Relaxed structures: Pm-3m FeRh(100) on P63mc AlN(10-10)

5 cells of FeRh(100) on 3 of AlN(10-10), with [010] along [1-210]; the film is strained by +3.9% and +0.0% in the plane and −2.1% along its normal. The learned potential PET-MAD placed the film on the substrate, for up to three pairs of terminations. DFT then relaxed up to 6 Å on each side of the interface, with the rest of the substrate held and the rest of the film rigid, and the same atoms of each slab alone.

The interface (42 Al, 20 Fe, 42 N and 20 Rh atoms), relaxed in r2SCAN+rVV10:
124
Lattice="3.1016 0 0 0 14.9154 0 0 0 43.2" pbc="T T F"
N 3.1 3.088 7.142
N 3.1 8.06 7.142
N 3.1 13.032 7.142
Al 3.099 4.838 7.338
Al 3.099 9.81 7.338
Al 3.099 14.782 7.338
Al 1.55 2.504 7.908
Al 1.55 7.476 7.908
Al 1.55 12.448 7.908
N 1.548 0.605 7.971
N 1.548 5.576 7.971
N 1.548 10.548 7.971
N 1.55 3.065 9.781
Al 1.55 4.949 9.817
N 1.55 8.037 9.781
Al 1.55 9.921 9.817
N 1.55 13.008 9.781
Al 1.55 14.893 9.817
N 3.1 0.586 10.668
Al 3.1 2.49 10.664
N 3.1 5.558 10.668
Al 3.1 7.461 10.664
N 3.1 10.53 10.668
Al 3.1 12.433 10.664
N 0 3.066 12.462
Al 0 4.963 12.462
N 0 8.038 12.462
Al 0 9.935 12.462
N 0 13.01 12.462
Al 0 14.907 12.462
N 1.551 0.58 13.358
Al 1.551 2.478 13.358
N 1.551 5.552 13.358
Al 1.551 7.449 13.358
N 1.551 10.524 13.358
Al 1.551 12.421 13.358
N 1.551 3.066 15.148
Al 1.551 4.963 15.148
N 1.551 8.038 15.148
Al 1.551 9.935 15.148
N 1.551 13.01 15.148
Al 1.551 14.907 15.148
N 0 0.58 16.044
Al 0 2.478 16.044
N 0 5.552 16.044
Al 0 7.449 16.044
N 0 10.524 16.044
Al 0 12.421 16.044
N 0 3.066 17.834
Al 0 4.963 17.834
N 0 8.038 17.834
Al 0 9.935 17.834
N 0 13.01 17.834
Al 0 14.907 17.834
N 1.551 0.58 18.73
Al 1.551 2.478 18.73
N 1.551 5.552 18.73
Al 1.551 7.449 18.73
N 1.551 10.524 18.73
Al 1.551 12.421 18.73
N 1.551 3.058 20.521
Al 1.551 4.949 20.488
N 1.551 8.055 20.526
Al 1.551 9.954 20.534
N 1.551 12.999 20.539
Al 1.551 14.9 20.532
N 0 5.567 21.339
N 0 0.567 21.423
Al 0 2.453 21.42
Al 0 7.452 21.403
N 0 10.524 21.448
Al 0 12.432 21.46
Al 0.001 4.933 23.076
N 0 3.089 23.18
N 3.101 7.988 23.235
Al 0 9.889 23.232
Al 0 0.067 23.251
N 0 13.079 23.264
N 1.552 5.427 24.007
N 1.551 0.764 24.116
Al 1.55 7.287 24.111
N 1.551 10.526 24.121
Al 1.551 2.672 24.176
Al 1.55 12.396 24.163
Fe 3.097 5.077 25.72
Fe 3.1 1.027 25.761
Fe 3.096 10.632 25.852
Fe 3.1 13.435 26.006
Fe 0.005 7.685 26.126
Rh 1.549 3.043 26.891
Rh 1.549 11.995 27.446
Rh 1.549 0.031 27.482
Rh 1.548 6.093 27.459
Rh 1.549 9.09 27.501
Fe 3.1 1.693 28.697
Fe 3.101 4.437 28.688
Fe 3.1 7.555 28.932
Fe 3.101 10.547 28.901
Fe 3.1 13.52 28.916
Rh 1.549 0.143 30.326
Rh 1.55 3.076 30.269
Rh 1.55 6.005 30.314
Rh 1.55 9.045 30.363
Rh 1.549 12.037 30.35
Fe 3.1 1.587 31.789
Fe 3.1 4.57 31.789
Fe 3.1 7.553 31.789
Fe 3.1 10.536 31.789
Fe 3.1 13.52 31.789
Rh 1.549 0.096 33.25
Rh 1.549 3.079 33.25
Rh 1.549 6.062 33.25
Rh 1.549 9.045 33.25
Rh 1.549 12.028 33.25
Fe 3.1 1.587 34.71
Fe 3.1 4.57 34.71
Fe 3.1 7.553 34.71
Fe 3.1 10.536 34.71
Fe 3.1 13.52 34.71
Rh 1.549 0.096 36.17
Rh 1.549 3.079 36.17
Rh 1.549 6.062 36.17
Rh 1.549 9.045 36.17
Rh 1.549 12.028 36.17

The strained slab of Pm-3m FeRh(100) alone (20 Fe and 20 Rh atoms), relaxed in r2SCAN+rVV10:
40
Lattice="3.1016 0 0 0 14.9154 0 0 0 24" pbc="T T F"
Fe 0.004 1.719 7.065
Fe 0.004 4.702 7.065
Fe 0.004 7.685 7.065
Fe 0.004 10.668 7.065
Fe 0.004 13.651 7.065
Rh 1.546 0.227 8.331
Rh 1.546 3.21 8.331
Rh 1.546 6.193 8.331
Rh 1.546 9.177 8.331
Rh 1.546 12.16 8.331
Fe 0.001 1.719 9.825
Fe 0.001 4.702 9.824
Fe 0.001 7.685 9.824
Fe 0.001 10.668 9.824
Fe 0.001 13.651 9.824
Rh 1.553 0.227 11.266
Rh 1.553 3.21 11.266
Rh 1.553 6.193 11.266
Rh 1.553 9.176 11.266
Rh 1.553 12.159 11.266
Fe 0.003 1.719 12.73
Fe 0.003 4.702 12.73
Fe 0.003 7.685 12.73
Fe 0.003 10.668 12.73
Fe 0.003 13.651 12.73
Rh 1.553 0.227 14.191
Rh 1.553 3.21 14.191
Rh 1.553 6.193 14.191
Rh 1.553 9.176 14.191
Rh 1.553 12.159 14.191
Fe 0.003 1.719 15.651
Fe 0.003 4.702 15.651
Fe 0.003 7.685 15.651
Fe 0.003 10.668 15.651
Fe 0.003 13.651 15.651
Rh 1.553 0.227 17.111
Rh 1.553 3.21 17.111
Rh 1.553 6.193 17.111
Rh 1.553 9.176 17.111
Rh 1.553 12.159 17.111

The interface (42 Al, 20 Fe, 42 N and 20 Rh atoms), relaxed in r2SCAN+rVV10:
124
Lattice="3.1016 0 0 0 14.9154 0 0 0 43.2" pbc="T T F"
N 3.1 3.088 6.961
N 3.1 8.06 6.961
N 3.1 13.032 6.961
Al 3.099 4.838 7.157
Al 3.099 9.81 7.157
Al 3.099 14.782 7.157
Al 1.55 2.504 7.727
Al 1.55 7.476 7.727
Al 1.55 12.448 7.727
N 1.548 0.605 7.79
N 1.548 5.576 7.79
N 1.548 10.548 7.79
N 1.55 3.065 9.6
Al 1.55 4.949 9.636
N 1.55 8.037 9.6
Al 1.55 9.921 9.636
N 1.55 13.008 9.6
Al 1.55 14.893 9.636
N 3.1 0.586 10.486
Al 3.1 2.49 10.482
N 3.1 5.558 10.486
Al 3.1 7.461 10.482
N 3.1 10.53 10.486
Al 3.1 12.433 10.482
N 0 3.066 12.281
Al 0 4.963 12.281
N 0 8.038 12.281
Al 0 9.935 12.281
N 0 13.01 12.281
Al 0 14.907 12.281
N 1.551 0.58 13.176
Al 1.551 2.478 13.176
N 1.551 5.552 13.176
Al 1.551 7.449 13.176
N 1.551 10.524 13.176
Al 1.551 12.421 13.176
N 1.551 3.066 14.967
Al 1.551 4.963 14.967
N 1.551 8.038 14.967
Al 1.551 9.935 14.967
N 1.551 13.01 14.967
Al 1.551 14.907 14.967
N 0 0.58 15.862
Al 0 2.478 15.862
N 0 5.552 15.862
Al 0 7.449 15.862
N 0 10.524 15.862
Al 0 12.421 15.862
N 0 3.066 17.653
Al 0 4.963 17.653
N 0 8.038 17.653
Al 0 9.935 17.653
N 0 13.01 17.653
Al 0 14.907 17.653
N 1.551 0.58 18.548
Al 1.551 2.478 18.548
N 1.551 5.552 18.548
Al 1.551 7.449 18.548
N 1.551 10.524 18.548
Al 1.551 12.421 18.548
N 1.551 3.065 20.344
N 1.551 8.034 20.326
Al 1.551 9.935 20.33
N 1.551 13.019 20.329
Al 1.551 0.005 20.357
Al 1.551 4.961 20.37
Al 0 2.485 21.245
Al 0 7.433 21.195
N 0 10.532 21.207
Al 0 12.427 21.206
N 0 0.586 21.262
N 0 5.55 21.289
N 0 3.133 23.03
N 0 8.055 22.96
Al 0 9.933 23
N 0 13.001 23.001
Al 0 14.896 23.087
Al 0.001 5.022 23.161
Al 1.551 7.532 23.82
N 1.551 10.479 23.834
Al 1.551 12.347 23.847
N 1.551 0.643 23.874
Al 1.551 2.503 23.884
N 1.551 5.623 24.055
Rh 1.552 9.969 25.895
Rh 1.553 0.825 25.964
Rh 1.552 4.033 25.958
Rh 1.553 6.741 26.074
Rh 1.553 12.893 26.195
Fe 0.002 2.414 27.185
Fe 0.002 8.402 27.201
Fe 0.003 11.34 27.335
Fe 0.002 5.36 27.425
Fe 0.002 14.386 27.408
Rh 1.553 9.85 28.835
Rh 1.553 0.964 28.858
Rh 1.553 3.869 28.857
Rh 1.553 6.918 28.87
Rh 1.553 12.844 28.956
Fe 0.001 2.415 30.309
Fe 0.002 5.4 30.295
Fe 0.003 8.386 30.294
Fe 0.001 11.34 30.304
Fe 0.004 14.368 30.302
Rh 1.553 0.925 31.791
Rh 1.553 3.908 31.791
Rh 1.553 6.891 31.791
Rh 1.553 9.874 31.791
Rh 1.553 12.857 31.791
Fe 0.002 2.416 33.251
Fe 0.002 5.399 33.251
Fe 0.002 8.383 33.251
Fe 0.002 11.366 33.251
Fe 0.002 14.349 33.251
Rh 1.553 0.925 34.711
Rh 1.553 3.908 34.711
Rh 1.553 6.891 34.711
Rh 1.553 9.874 34.711
Rh 1.553 12.857 34.711
Fe 0.002 2.416 36.172
Fe 0.002 5.399 36.172
Fe 0.002 8.383 36.172
Fe 0.002 11.366 36.172
Fe 0.002 14.349 36.172

The strained slab of Pm-3m FeRh(100) alone (20 Fe and 20 Rh atoms), relaxed in r2SCAN+rVV10:
40
Lattice="3.1016 0 0 0 14.9154 0 0 0 24" pbc="T T F"
Rh 1.558 0.91 7.006
Rh 1.558 3.893 7.006
Rh 1.558 6.876 7.006
Rh 1.558 9.859 7.006
Rh 1.558 12.842 7.006
Fe 0.007 2.402 8.259
Fe 0.007 5.385 8.259
Fe 0.007 8.368 8.259
Fe 0.007 11.351 8.259
Fe 0.007 14.334 8.259
Rh 1.558 0.91 9.822
Rh 1.558 3.893 9.822
Rh 1.558 6.876 9.822
Rh 1.558 9.859 9.822
Rh 1.558 12.842 9.822
Fe 0.007 2.401 11.241
Fe 0.007 5.385 11.241
Fe 0.007 8.368 11.241
Fe 0.007 11.351 11.241
Fe 0.007 14.334 11.241
Rh 1.558 0.91 12.73
Rh 1.558 3.893 12.73
Rh 1.558 6.876 12.73
Rh 1.558 9.859 12.73
Rh 1.558 12.842 12.73
Fe 0.007 2.401 14.191
Fe 0.007 5.384 14.191
Fe 0.007 8.368 14.191
Fe 0.007 11.351 14.191
Fe 0.007 14.334 14.191
Rh 1.558 0.91 15.651
Rh 1.558 3.893 15.651
Rh 1.558 6.876 15.651
Rh 1.558 9.859 15.651
Rh 1.558 12.842 15.651
Fe 0.007 2.401 17.111
Fe 0.007 5.384 17.111
Fe 0.007 8.368 17.111
Fe 0.007 11.351 17.111
Fe 0.007 14.334 17.111
